Relaxed surfaces of SiW2 (I4/mcm)

Miller indices refer to the conventional cell with roughly a = 6.0 Å, c = 4.9 Å. A slab's termination, or an adsorbate's site, needn't be the most stable one. Unless it was free, the lattice is the bulk crystal's, which may come from another functional.

A (211) slab with F added as an adsorbate (FSi16W32), relaxed in r2SCAN with the first 24 atoms held:
49
Lattice="3.6958 7.6111 0 -6.0314 7.6111 0 0 0 22.9158" pbc="T T F"
Si -2.946 5.07 6.038
Si 1.918 5.07 6.038
W -5.371 8.415 6.558
W -0.508 8.415 6.558
W -0.56 5.669 6.716
W -1.728 13.28 6.716
W -1.91 2.782 6.855
Si 0.515 3.329 6.895
W -3.078 10.393 6.855
Si -0.653 10.94 6.895
W -3.076 7.365 7.14
W 1.788 7.365 7.14
Si -0.608 1.479 8.513
Si -1.776 9.09 8.513
W -2.999 4.858 8.663
W 1.864 4.858 8.663
W -0.583 6.849 8.981
W -1.75 14.46 8.981
W -4.238 9.492 9.064
W 0.625 9.492 9.064
W -0.61 3.816 9.379
W -1.778 11.427 9.379
Si -3.018 7.273 9.623
Si 1.845 7.273 9.623
Si -4.243 5.522 10.794
Si 0.624 5.532 10.805
W -0.621 1.373 11.047
W -1.795 9.017 11.031
W -1.821 5.964 11.432
W -4.181 10.923 11.357
W 0.656 10.917 11.359
W -2.978 13.571 11.396
W -4.261 7.935 11.74
W 0.59 7.958 11.749
Si -0.623 3.724 11.897
Si -1.823 11.35 11.958
W 0.738 5.432 13.274
W -4.216 5.455 13.272
Si -2.917 9.476 13.432
W 0.669 2.406 13.544
Si 1.946 9.478 13.53
W 3.04 7.171 13.644
W -0.478 10.002 13.566
W -1.84 7.129 13.694
W -1.9 4.409 13.837
W -3.072 11.96 14.113
Si 0.55 7.727 14.368
Si -4.314 7.756 14.373
F -3.033 11.776 15.966

A (211) slab with F added as an adsorbate (FSi16W32), relaxed in r2SCAN with the first 24 atoms held:
49
Lattice="3.6958 7.6111 0 -6.0314 7.6111 0 0 0 22.9158" pbc="T T F"
Si -2.946 5.07 6.038
Si 1.918 5.07 6.038
W -5.371 8.415 6.558
W -0.508 8.415 6.558
W -0.56 5.669 6.716
W -1.728 13.28 6.716
W -1.91 2.782 6.855
Si 0.515 3.329 6.895
W -3.078 10.393 6.855
Si -0.653 10.94 6.895
W -3.076 7.365 7.14
W 1.788 7.365 7.14
Si -0.608 1.479 8.513
Si -1.776 9.09 8.513
W -2.999 4.858 8.663
W 1.864 4.858 8.663
W -0.583 6.849 8.981
W -1.75 14.46 8.981
W -4.238 9.492 9.064
W 0.625 9.492 9.064
W -0.61 3.816 9.379
W -1.778 11.427 9.379
Si -3.018 7.273 9.623
Si 1.845 7.273 9.623
Si -4.251 5.533 10.785
Si 0.627 5.533 10.785
W -0.62 1.382 11.03
W -1.783 9.015 11.032
W -4.187 10.916 11.338
W 0.661 10.922 11.35
W -1.824 5.965 11.427
W -2.989 13.571 11.461
W -4.265 7.941 11.75
W 0.61 7.954 11.76
Si -0.63 3.716 11.886
Si -1.814 11.358 11.953
W -4.111 5.447 13.242
W 0.696 5.42 13.23
W 0.685 2.426 13.55
Si -2.899 9.515 13.451
Si 1.958 9.475 13.54
W -0.462 10.036 13.561
W -1.827 7.159 13.686
W 3.066 7.189 13.746
W -1.856 4.4 13.861
W -3.099 12.046 14.013
Si 0.556 7.718 14.379
Si -4.262 7.769 14.369
F -2.886 13.353 15.506

A (332) slab with F added as an adsorbate (FSi16W32), relaxed in r2SCAN with the first 24 atoms held:
49
Lattice="8.4054 0 0 0 8.461 0 0 0 23.357" pbc="T T F"
Si 4.27 3.308 6.059
Si 8.338 3.308 6.059
W 6.304 4.857 6.304
W 6.304 1.733 6.42
W 5.068 7.356 6.392
W 7.54 7.356 6.392
Si 0.232 1.093 7.014
Si 3.971 1.093 7.014
W 2.101 2.738 7.381
W 2.101 7.905 7.44
W 0.727 5.278 7.461
W 3.475 5.278 7.461
W 6.304 0.389 8.634
W 4.967 3.065 8.598
W 7.641 3.065 8.598
W 6.304 5.882 8.603
Si 4.232 7.406 8.685
Si 8.376 7.406 8.685
W 0.742 1.059 9.745
W 3.461 1.059 9.745
W 2.101 3.83 9.751
Si 4.216 5.226 9.832
Si 8.393 5.226 9.832
W 2.101 6.654 9.865
W 6.314 1.679 11.003
Si 0.009 3.114 11.02
Si 4.199 3.123 11.018
W 6.309 4.512 11.111
W 4.95 7.292 11.114
W 7.664 7.301 11.107
Si 0.05 0.936 12.213
Si 4.167 0.941 12.17
W 2.109 2.468 12.232
W 2.086 7.961 12.222
W 0.759 5.275 12.253
W 3.436 5.293 12.266
W 6.288 0.461 13.426
W 7.736 3.044 13.402
W 4.96 3.08 13.375
W 6.294 5.651 13.461
Si 8.19 7.264 13.758
Si 4.41 7.307 13.852
W 3.29 1.091 14.436
W 2.094 6.578 14.41
W 2.175 3.532 14.51
W 0.757 0.952 14.692
Si 0.044 5.042 14.793
Si 4.184 5.065 14.808
F 0.212 0.772 16.466

A (332) slab with F added as an adsorbate (FSi16W32), relaxed in r2SCAN with the first 24 atoms held:
49
Lattice="8.4054 0 0 0 8.461 0 0 0 23.357" pbc="T T F"
Si 4.27 3.308 6.059
Si 8.338 3.308 6.059
W 6.304 4.857 6.304
W 6.304 1.733 6.42
W 5.068 7.356 6.392
W 7.54 7.356 6.392
Si 0.232 1.093 7.014
Si 3.971 1.093 7.014
W 2.101 2.738 7.381
W 2.101 7.905 7.44
W 0.727 5.278 7.461
W 3.475 5.278 7.461
W 6.304 0.389 8.634
W 4.967 3.065 8.598
W 7.641 3.065 8.598
W 6.304 5.882 8.603
Si 4.232 7.406 8.685
Si 8.376 7.406 8.685
W 0.742 1.059 9.745
W 3.461 1.059 9.745
W 2.101 3.83 9.751
Si 4.216 5.226 9.832
Si 8.393 5.226 9.832
W 2.101 6.654 9.865
W 6.305 1.698 10.995
Si 0.012 3.123 11.033
Si 4.191 3.122 11.033
W 6.304 4.52 11.101
W 4.947 7.293 11.107
W 7.662 7.294 11.107
Si 0.027 0.943 12.163
Si 4.177 0.942 12.161
W 2.103 7.946 12.233
W 2.102 2.448 12.251
W 0.76 5.273 12.262
W 3.444 5.273 12.262
W 6.305 0.453 13.437
W 4.894 3.044 13.427
W 7.713 3.05 13.427
W 6.306 5.616 13.463
Si 4.438 7.249 13.792
Si 8.175 7.253 13.791
W 0.836 0.999 14.452
W 3.374 0.991 14.452
W 2.096 3.592 14.486
W 2.103 6.609 14.457
Si 0.039 5.061 14.818
Si 4.164 5.056 14.816
F 2.101 8.304 15.968
